Relaxed structures: F-43m CuBr(110) on P42/mnm SnO2(100)

2 cells of CuBr(110) on 3 of SnO2(100), with [001] along [01-1]; the film is strained by +3.5% and −1.3% in the plane and −1.5% along its normal. The learned potential PET-MAD placed the film on the substrate, for up to three pairs of terminations. DFT then relaxed up to 6 Å on each side of the interface, with the rest of the substrate held and the rest of the film rigid, and the same atoms of each slab alone.

The interface (24 Br, 24 Cu, 48 O and 24 Sn atoms), relaxed in r2SCAN+rVV10:
120
Lattice="3.2048 4.7519 0 -6.4097 4.7519 0 0 0 56" pbc="T T F"
O -0.001 1.725 6.888
O -3.206 6.477 6.888
O -0.001 6.477 6.888
Sn -1.603 2.321 7.923
Sn -4.808 7.073 7.923
Sn -1.603 7.073 7.923
O -3.205 3.425 8.782
O 0 3.425 8.782
O -3.205 8.177 8.782
O -4.809 5.725 9.44
O -1.604 5.725 9.44
O 1.601 5.725 9.44
Sn -0.001 0.005 10.324
Sn -3.206 4.757 10.324
Sn -0.001 4.757 10.324
O -4.809 3.822 11.232
O -1.604 3.822 11.232
O 1.601 3.822 11.232
O 0 1.451 11.784
O -3.205 6.203 11.784
O 0 6.203 11.784
Sn -1.602 2.376 12.696
Sn 1.602 2.376 12.696
Sn -1.602 7.128 12.696
O -3.205 3.299 13.62
O 0 3.3 13.62
O -3.205 8.052 13.62
O -4.807 5.676 14.149
O -1.602 5.676 14.149
O 1.602 5.676 14.149
Sn 0 0 15.072
Sn -3.205 4.752 15.072
Sn 0 4.752 15.072
O -4.807 3.828 15.996
O -1.602 3.828 15.996
O 1.602 3.828 15.996
O 0 1.452 16.525
O -3.205 6.204 16.525
O 0 6.204 16.525
Sn -1.602 2.376 17.448
Sn 1.602 2.376 17.448
Sn -1.602 7.128 17.448
O -3.205 3.299 18.372
O 0 3.3 18.372
O -3.205 8.052 18.372
O -4.807 5.676 18.901
O -1.602 5.676 18.901
O 1.602 5.676 18.901
Sn 0 0 19.824
Sn -3.205 4.752 19.824
Sn 0 4.752 19.824
O -4.806 3.82 20.734
O -1.605 3.818 20.73
O 1.603 3.825 20.747
O 0.006 1.431 21.312
O -3.215 6.181 21.318
O -0.002 6.181 21.311
Sn -1.598 2.375 22.19
Sn 1.596 2.397 22.226
Sn -1.609 7.14 22.189
O -3.197 3.342 23.082
O -0.028 3.384 23.07
O -3.196 8.114 23.096
O -1.599 5.795 23.744
O -4.828 5.806 23.78
O 1.608 5.858 23.817
Sn -3.204 4.726 24.537
Sn 0.01 4.732 24.589
Sn -3.24 9.438 24.649
O 1.542 3.864 25.494
O -4.764 3.978 25.567
O -1.605 4.177 25.714
Br 0.002 6.713 27.425
Cu -1.702 8.302 27.519
Cu -1.346 3.687 27.575
Br -0.091 0.472 27.783
Cu -3.646 8.08 29.143
Br -3.357 5.747 29.372
Cu -0.972 5.689 29.391
Br 0.023 3.479 29.476
Cu -0.921 2.165 31.285
Cu -4.172 4.546 31.316
Br 3.02 4.599 31.387
Br -0.158 6.996 31.362
Br -0.183 3.409 33.307
Cu 2.256 3.351 33.307
Cu -0.949 5.727 33.307
Br -3.388 5.785 33.307
Cu -0.949 2.163 35.266
Cu -4.153 4.539 35.266
Br 3.022 4.597 35.266
Br -0.183 6.973 35.266
Br -0.183 3.409 37.226
Cu 2.256 3.351 37.226
Cu -0.949 5.727 37.226
Br -3.388 5.785 37.226
Cu -0.949 2.163 39.185
Cu -4.153 4.539 39.185
Br 3.022 4.597 39.185
Br -0.183 6.973 39.185
Br -0.183 3.409 41.145
Cu 2.256 3.351 41.145
Cu -0.949 5.727 41.145
Br -3.388 5.785 41.145
Cu -0.949 2.163 43.104
Cu -4.153 4.539 43.104
Br 3.022 4.597 43.104
Br -0.183 6.973 43.104
Br -0.102 3.528 44.932
Br -3.307 5.904 44.932
Cu 2.272 3.436 45.319
Cu -0.932 5.812 45.319
Br -2.991 2.378 46.952
Br -6.196 4.754 46.952
Cu -0.388 2.358 47.08
Cu -3.593 4.734 47.08
Cu 1.95 3.075 47.899
Cu -1.255 5.451 47.899
Br -0.06 3.699 49.025
Br -3.265 6.075 49.025

The strained slab of F-43m CuBr(110) alone (24 Br and 24 Cu atoms), relaxed in r2SCAN+rVV10:
48
Lattice="3.2048 4.7519 0 -6.4097 4.7519 0 0 0 35.84" pbc="T T F"
Br -0.094 0.171 7.098
Br -3.301 2.548 7.098
Cu -1.281 1.93 8.222
Cu -4.484 4.308 8.218
Cu -0.418 5.976 9.046
Cu -3.623 8.351 9.046
Br 0.177 3.608 9.173
Br -3.029 5.983 9.172
Cu -0.946 2.276 10.808
Cu -4.151 4.652 10.808
Br 3.08 4.742 11.198
Br -0.125 7.118 11.198
Br -0.199 3.425 13.024
Cu 2.24 3.368 13.024
Cu -0.964 5.744 13.024
Br -3.404 5.801 13.024
Cu -0.964 2.18 14.984
Cu -4.169 4.556 14.984
Br 3.006 4.613 14.984
Br -0.199 6.989 14.984
Br -0.199 3.425 16.943
Cu 2.24 3.368 16.943
Cu -0.964 5.744 16.943
Br -3.404 5.801 16.943
Cu -0.964 2.18 18.903
Cu -4.169 4.556 18.903
Br 3.006 4.613 18.903
Br -0.199 6.989 18.903
Br -0.199 3.425 20.862
Cu 2.24 3.368 20.862
Cu -0.964 5.744 20.862
Br -3.404 5.801 20.862
Cu -0.964 2.18 22.822
Cu -4.169 4.556 22.822
Br 3.006 4.613 22.822
Br -0.199 6.989 22.822
Br -0.118 3.545 24.649
Br -3.323 5.921 24.649
Cu 2.257 3.453 25.036
Cu -0.948 5.829 25.036
Br -3.007 2.395 26.669
Br -6.212 4.771 26.669
Cu -0.404 2.374 26.798
Cu -3.609 4.75 26.798
Cu 1.934 3.091 27.616
Cu -1.271 5.467 27.616
Br -0.076 3.716 28.742
Br -3.281 6.092 28.742
